Relaxed point defects in VMg7O8 (Fm-3m)

Each is one defect in a periodic cell, named by the atoms that it adds and removes. Nearby atoms may have rearranged, and its site needn't be the most stable one. Unless it was free, the lattice is the bulk crystal's, which may come from another functional.

One Mg vacancy (Mg55O64V8, net moment 0.6 μB), relaxed in r2SCAN:
127
Lattice="-8.4426 0 -8.4426 0 -8.4426 8.4426 -8.4426 8.4426 0" pbc="T T T"
V -12.664 4.221 -8.419
O -8.442 0 -6.296
O -10.554 2.112 -6.329
O -12.664 4.221 -6.3
O -14.773 6.331 -6.329
O -8.432 -2.104 -4.221
Mg -6.334 -2.109 -4.221
V -12.664 0.023 -4.221
O -10.547 0.01 -4.221
Mg -8.442 0 -4.221
O -6.338 -0.01 -4.221
O -12.664 2.139 -4.221
Mg -10.551 2.109 -4.221
O -8.452 2.104 -4.221
V -16.863 4.221 -4.221
O -14.746 4.221 -4.221
Mg -12.664 4.221 -4.221
O -10.582 4.221 -4.221
V -8.466 4.221 -4.221
O -12.664 6.303 -4.221
V -12.664 8.419 -4.221
O -8.435 -4.221 -2.088
Mg -6.338 -4.221 -2.106
O -10.554 -2.111 -2.113
Mg -8.45 -2.116 -2.111
O -6.331 -2.112 -2.113
Mg -4.222 -2.105 -2.107
O -12.664 0.007 -2.088
Mg -10.558 -0.008 -2.111
O -8.442 0 -2.147
Mg -6.327 0.008 -2.111
O -4.221 -0.007 -2.088
O -14.773 2.112 -2.113
Mg -12.663 2.105 -2.106
O -10.554 2.112 -2.113
Mg -8.435 2.116 -2.111
O -6.331 2.111 -2.113
O -12.664 4.221 -2.142
Mg -10.547 4.221 -2.107
O -8.45 4.221 -2.088
O -10.554 6.331 -2.114
O -8.443 -6.302 0
Mg -6.329 -6.329 0.008
O -10.539 -4.22 0.009
Mg -8.443 -4.221 0
O -6.346 -4.223 -0.009
O -12.663 -2.097 0.009
Mg -10.556 -2.114 -0.008
O -8.442 -2.141 0
Mg -6.327 -2.116 0.007
O -4.22 -2.097 -0.009
Mg -2.114 -2.114 0.008
O -14.744 0 0
Mg -12.664 0 0
O -10.583 0 0
V -8.442 0 0
O -6.302 0 0
Mg -4.221 0 0
O -2.141 0 0
V 0 0 0
O -12.665 2.097 -0.009
Mg -10.558 2.116 0.007
O -8.443 2.141 0
Mg -6.329 2.114 -0.008
O -4.223 2.097 0.009
V -12.664 4.221 -0.024
O -10.539 4.223 -0.009
Mg -8.443 4.221 0
O -6.346 4.22 0.009
O -8.442 6.302 0
O -4.221 -4.221 1.984
Mg -6.327 -8.435 2.111
Mg -8.435 -6.327 2.111
O -6.331 -6.331 2.113
Mg -10.547 -4.222 2.107
O -8.45 -4.221 2.088
Mg -12.664 -2.105 2.107
O -10.554 -2.112 2.114
Mg -8.435 -2.116 2.111
O -6.331 -2.111 2.113
O -2.111 -2.111 2.113
Mg -0.008 -2.116 2.111
O -12.664 -0.007 2.088
Mg -10.558 0.008 2.111
O -8.443 0 2.147
Mg -6.327 -0.008 2.111
O -4.221 0.007 2.088
Mg -2.116 -0.008 2.111
O -10.554 2.111 2.113
Mg -8.45 2.116 2.111
O -6.331 2.112 2.113
Mg -4.221 2.105 2.106
O -8.435 4.221 2.088
Mg -6.338 4.222 2.106
Mg -4.221 -6.277 2.166
Mg -6.277 -4.221 2.166
Mg -2.165 -4.222 2.165
Mg -4.222 -2.165 2.165
O -4.221 -6.461 4.221
Mg -6.274 -6.274 4.221
Mg -2.17 -6.273 4.221
O -6.461 -4.221 4.221
O -1.982 -4.221 4.221
Mg -6.273 -2.17 4.221
Mg -2.169 -2.169 4.221
Mg -10.551 -2.109 4.221
O -8.453 -2.104 4.221
O -4.221 -1.982 4.221
O -10.547 -0.01 4.221
Mg -8.443 0 4.221
O -6.338 0.01 4.221
O -8.433 2.104 4.221
Mg -6.334 2.109 4.221
Mg -2.116 -8.435 6.331
Mg -4.221 -6.277 6.277
O -2.111 -6.331 6.33
Mg -0.008 -6.327 6.331
Mg -6.277 -4.221 6.277
Mg -2.165 -4.222 6.277
Mg -4.222 -2.165 6.277
Mg -8.435 -2.116 6.331
O -6.331 -2.111 6.33
O -8.443 0 6.296
Mg -6.327 -0.008 6.331
O -4.221 -4.221 6.459
Mg -2.116 -6.327 8.435
Mg -6.327 -2.116 8.435
